Relaxed structures: NiAl(110) on TiC(110) (rock salt structure)

The metal film is strained to fit the substrate, and the learned potential PET-MAD placed it. DFT then relaxed the substrate's upper half and the film's two nearest planes, with the rest of the film rigid.

The substrate's slab alone (36 C and 36 Ti atoms), relaxed in r2SCAN+rVV10:
72
Lattice="0 8.6417 0 -9.1659 0 0 0 0 26.7697" pbc="T T F"
C -6.112 2.162 5.5
C -3.056 2.162 5.5
C -0.001 2.162 5.5
C -6.112 6.483 5.5
C -3.056 6.483 5.5
C -0.001 6.483 5.5
Ti -6.11 0 5.62
Ti -3.055 0 5.62
Ti 0.001 0 5.62
Ti -6.11 4.321 5.62
Ti -3.055 4.321 5.62
Ti 0.001 4.321 5.62
C -7.638 0.001 6.951
C -4.583 0.001 6.951
C -1.527 0.001 6.951
Ti -7.638 2.16 6.975
Ti -4.583 2.16 6.975
Ti -1.528 2.16 6.975
C -7.638 4.321 6.951
C -4.583 4.321 6.951
C -1.527 4.321 6.951
Ti -7.638 6.481 6.975
Ti -4.583 6.481 6.975
Ti -1.528 6.481 6.975
Ti -6.111 0 8.559
Ti -3.055 0 8.559
Ti 0 0 8.559
C -6.111 2.16 8.559
C -3.055 2.16 8.559
C 0 2.16 8.559
Ti -6.111 4.321 8.559
Ti -3.055 4.321 8.559
Ti 0 4.321 8.559
C -6.111 6.481 8.559
C -3.055 6.481 8.559
C 0 6.481 8.559
C -7.638 0.002 10.024
C -4.583 0 10.025
Ti -7.638 2.157 10.002
Ti -4.583 2.16 10.003
Ti -1.527 2.165 10.003
C -7.638 4.322 10.025
C -4.583 4.321 10.025
C -1.528 4.319 10.026
Ti -7.638 6.478 10.002
Ti -4.583 6.481 10.003
Ti -1.528 6.485 10.003
C -1.528 8.64 10.025
Ti -9.164 0 11.623
Ti -3.056 0.003 11.625
C -6.111 2.155 11.639
C -3.055 2.165 11.639
C -0.001 2.16 11.638
Ti -6.112 4.317 11.626
Ti -3.055 4.325 11.627
Ti 0 4.322 11.626
C -6.111 6.477 11.639
C -3.056 6.486 11.64
C 0 6.483 11.638
Ti -6.112 8.638 11.627
Ti -7.64 2.164 12.959
Ti -4.583 2.161 12.959
Ti -1.527 2.155 12.96
Ti -7.64 6.488 12.958
Ti -4.584 6.483 12.959
Ti -1.527 6.477 12.96
C -1.528 0.051 13.075
C -7.639 4.28 13.067
C -4.585 4.313 13.067
C -1.523 4.37 13.068
C -7.638 8.6 13.064
C -4.581 8.635 13.068

The substrate's slab alone (36 C and 36 Ti atoms), relaxed in r2SCAN+rVV10:
72
Lattice="0 8.6417 0 -9.1659 0 0 0 0 26.7697" pbc="T T F"
C -6.112 2.162 5.5
C -3.056 2.162 5.5
C -0.001 2.162 5.5
C -6.112 6.483 5.5
C -3.056 6.483 5.5
C -0.001 6.483 5.5
Ti -6.11 0 5.62
Ti -3.055 0 5.62
Ti 0.001 0 5.62
Ti -6.11 4.321 5.62
Ti -3.055 4.321 5.62
Ti 0.001 4.321 5.62
C -7.638 0.001 6.951
C -4.583 0.001 6.951
C -1.527 0.001 6.951
Ti -7.638 2.16 6.975
Ti -4.583 2.16 6.975
Ti -1.528 2.16 6.975
C -7.638 4.321 6.951
C -4.583 4.321 6.951
C -1.527 4.321 6.951
Ti -7.638 6.481 6.975
Ti -4.583 6.481 6.975
Ti -1.528 6.481 6.975
Ti -6.111 0 8.559
Ti -3.055 0 8.559
Ti 0 0 8.559
C -6.111 2.16 8.559
C -3.055 2.16 8.559
C 0 2.16 8.559
Ti -6.111 4.321 8.559
Ti -3.055 4.321 8.559
Ti 0 4.321 8.559
C -6.111 6.481 8.559
C -3.055 6.481 8.559
C 0 6.481 8.559
C -7.638 0 10.025
C -4.583 0 10.025
C -1.527 0 10.025
Ti -7.638 2.16 10.004
Ti -4.583 2.16 10.004
Ti -1.527 2.16 10.004
C -7.638 4.321 10.025
C -4.583 4.321 10.025
C -1.527 4.321 10.025
Ti -7.638 6.481 10.004
Ti -4.583 6.481 10.004
Ti -1.527 6.481 10.004
Ti -6.111 0 11.625
Ti -3.055 0 11.625
Ti 0 0 11.625
C -6.11 2.16 11.64
C -3.055 2.16 11.64
C 0 2.16 11.64
Ti -6.111 4.321 11.625
Ti -3.055 4.321 11.625
Ti 0 4.321 11.625
C -6.11 6.481 11.64
C -3.055 6.481 11.64
C 0 6.481 11.64
Ti -7.638 2.16 12.961
Ti -4.583 2.16 12.961
Ti -1.527 2.16 12.961
Ti -7.638 6.481 12.961
Ti -4.583 6.481 12.961
Ti -1.527 6.481 12.961
C -7.638 0 13.07
C -4.583 0 13.07
C -1.527 0 13.07
C -7.638 4.321 13.07
C -4.583 4.321 13.07
C -1.527 4.321 13.07

The strained film alone (28 Al and 28 Ni atoms), relaxed in r2SCAN+rVV10:
56
Lattice="0 8.6417 0 -9.1659 0 0 0 0 26.7697" pbc="T T F"
Al -2.658 0.858 15.245
Al -0.04 2.093 15.245
Al -6.587 3.327 15.245
Al -3.968 4.562 15.245
Al -1.349 5.796 15.245
Al -7.896 7.031 15.245
Al -5.277 8.266 15.245
Ni -7.242 0.858 15.493
Ni -4.623 2.093 15.493
Ni -2.004 3.327 15.493
Ni -8.551 4.562 15.493
Ni -5.932 5.796 15.493
Ni -3.313 7.031 15.493
Ni -0.695 8.265 15.493
Al -8.551 0.24 17.376
Ni -3.968 0.24 17.4
Al -5.932 1.475 17.376
Ni -1.349 1.475 17.4
Ni -7.896 2.709 17.4
Al -3.313 2.709 17.376
Ni -5.277 3.944 17.4
Al -0.694 3.944 17.376
Al -7.242 5.178 17.376
Ni -2.658 5.178 17.4
Al -4.623 6.413 17.376
Ni -0.04 6.413 17.4
Ni -6.587 7.647 17.4
Al -2.004 7.647 17.376
Ni -7.242 0.857 19.39
Al -2.659 0.857 19.39
Ni -4.623 2.092 19.39
Al -0.04 2.092 19.39
Al -6.587 3.326 19.39
Ni -2.004 3.326 19.39
Ni -8.551 4.561 19.39
Al -3.968 4.561 19.39
Ni -5.932 5.795 19.39
Al -1.349 5.795 19.39
Al -7.896 7.03 19.39
Ni -3.313 7.03 19.39
Al -5.277 8.264 19.39
Ni -0.694 8.264 19.39
Al -8.551 0.24 21.41
Ni -3.968 0.24 21.41
Al -5.932 1.474 21.41
Ni -1.349 1.474 21.41
Ni -7.896 2.709 21.41
Al -3.313 2.709 21.41
Ni -5.277 3.943 21.41
Al -0.694 3.944 21.41
Al -7.242 5.178 21.41
Ni -2.659 5.178 21.41
Al -4.623 6.413 21.41
Ni -0.04 6.413 21.41
Ni -6.587 7.647 21.41
Al -2.004 7.647 21.41
